Relaxed surfaces of SbSn4 (I41/a)

Miller indices refer to the conventional cell with roughly a = 10.3 Å, c = 6.6 Å. A slab's termination, or an adsorbate's site, needn't be the most stable one. Unless it was free, the lattice is the bulk crystal's, which may come from another functional.

A (121) slab (6 Sb and 24 Sn atoms), relaxed in r2SCAN:
30
Lattice="8.1967 0 0 4.0878 11.8248 0 0 0 23.0336" pbc="T T F"
Sn 8.16 0.011 6.898
Sn 8.173 4.589 6.858
Sn 4.188 2.385 6.951
Sb 4.03 7.038 7.08
Sn 8.111 9.405 7.929
Sn 2.657 0.147 8.141
Sn 2.674 4.672 8.093
Sn 6.755 6.876 8.097
Sn 10.997 9.444 8.137
Sb 6.847 2.311 8.214
Sn 2.751 4.69 10.945
Sb 2.718 0.027 11.05
Sn 6.841 7.137 10.986
Sn 10.912 9.468 11.003
Sn 6.832 2.353 11.074
Sn 5.463 4.753 11.959
Sb 9.577 7.079 11.984
Sn 5.471 9.463 12.03
Sn 9.542 11.794 12.048
Sn 1.348 2.416 12.088
Sb 5.448 4.795 14.819
Sn 5.54 0.229 14.937
Sn 1.424 2.434 14.94
Sn 9.638 6.959 14.892
Sn 5.386 9.487 14.897
Sn 8.272 9.525 15.105
Sb 0.068 0.068 15.954
Sn 8.107 4.721 16.083
Sn 4.135 7.095 16.136
Sn 4.122 2.516 16.175

A (100) slab (6 Sb and 24 Sn atoms), relaxed in r2SCAN:
30
Lattice="6.684 0 0 0 10.5846 0 0 0 30.1569" pbc="T T F"
Sb 0.451 10.176 7.749
Sn 2.626 8.09 7.998
Sn 6.505 4.448 9.024
Sn 1.132 1.881 9.204
Sn 4.855 9.446 9.384
Sn 1.614 6.473 10.23
Sn 3.585 1.219 10.427
Sn 5.196 3.385 11.393
Sn 6.562 8.42 11.466
Sb 1.651 0.054 12.375
Sb 3.294 5.42 12.392
Sn 0.052 2.193 13.5
Sn 4.918 7.462 13.623
Sn 1.737 4.286 14.547
Sn 3.253 9.572 14.608
Sn 5.102 1.013 15.549
Sn 6.618 6.299 15.61
Sn 3.437 3.123 16.534
Sn 1.619 8.392 16.657
Sb 5.061 5.164 17.765
Sb 0.02 10.531 17.782
Sn 1.793 2.165 18.691
Sn 3.159 7.199 18.764
Sn 4.77 9.365 19.73
Sn 0.057 4.112 19.927
Sn 3.5 1.138 20.773
Sn 0.539 8.703 20.952
Sn 1.85 6.136 21.133
Sn 5.729 2.494 22.159
Sb 1.22 0.408 22.408

A (301) slab (8 Sb and 32 Sn atoms), relaxed in r2SCAN with the first 16 atoms held:
40
Lattice="10.5846 0 0 5.2923 11.337 0 0 0 26.2584" pbc="T T F"
Sn 3.14 0.491 10.85
Sn 6.354 9.841 11.034
Sb 10.585 3.948 11.474
Sn 8.432 1.981 11.636
Sn 7.445 7.393 12.092
Sb 5.292 5.426 12.254
Sn 14.815 10.87 12.694
Sn 12.737 8.883 12.878
Sn 6.354 2.949 13.38
Sn 4.23 0.999 13.467
Sn 3.14 6.402 13.97
Sn 11.646 4.415 14.154
Sb 10.585 9.859 14.594
Sn 8.432 7.892 14.756
Sn 2.152 1.967 15.212
Sb 0 0 15.374
Sn 10.994 3.003 7.33
Sn 8.976 5.249 7.676
Sn 13.612 7.588 8.257
Sn 9.685 0.739 8.385
Sb 5.327 9.408 8.402
Sn 6.665 4.109 8.854
Sb 10.285 10.616 9.026
Sn 7.01 1.295 9.111
Sn 4.095 5.165 9.593
Sn 2.104 2.975 9.693
Sn 9.493 6.387 10.291
Sn 11.644 8.381 10.282
Sn 9.443 5.434 15.783
Sn 7.401 3.384 15.999
Sn 6.413 8.854 16.534
Sn 4.358 6.712 16.587
Sn 12.297 7.729 17.044
Sn 11.967 10.563 17.114
Sn 8.794 1.189 17.375
Sb 5.361 4.289 17.785
Sn 9.3 11.148 17.887
Sn 2.986 2.534 17.963
Sb 10.113 6.507 18.351
Sn 8.165 8.724 18.889

A (110) slab (8 Sb and 32 Sn atoms), relaxed in r2SCAN:
40
Lattice="8.1967 0 0 2.7463 12.2063 0 0 0 30.0522" pbc="T T F"
Sn 2.909 2.102 7.891
Sn 3.65 4.988 8.552
Sn 9.55 11.564 8.651
Sn 0.412 1.549 9.082
Sb 9.322 6.14 9.434
Sb 4.14 0.111 9.662
Sn 5.48 9.705 9.861
Sn 7.854 3.922 10.396
Sn 2.793 10.359 10.878
Sn 5.097 4.381 10.967
Sn 9.574 7.917 11.662
Sn 4.095 1.838 11.891
Sn 1.283 2.367 12.32
Sn 6.819 8.653 12.266
Sb 5.42 6.221 13.171
Sb 2.733 12.115 13.221
Sn 2.669 6.727 13.92
Sn 5.456 0.518 14.013
Sn 1.326 4.232 14.551
Sn 6.842 10.265 14.658
Sn 6.836 4.993 15.395
Sn 4.156 11.026 15.502
Sn 5.476 2.534 16.04
Sn 2.813 8.531 16.132
Sb 2.749 3.142 16.831
Sb 8.259 9.037 16.881
Sn 1.453 0.685 17.732
Sn 6.86 6.605 17.786
Sn 6.837 1.213 18.161
Sn 4.105 7.341 18.391
Sn 8.581 10.877 19.085
Sn 2.689 4.899 19.175
Sn 5.824 11.336 19.656
Sn 8.199 5.553 20.191
Sb 6.792 2.94 20.391
Sb 4.357 9.118 20.618
Sn 2.324 1.503 20.97
Sn 4.129 3.694 21.401
Sn 10.028 10.27 21.5
Sn 8.023 0.949 22.162
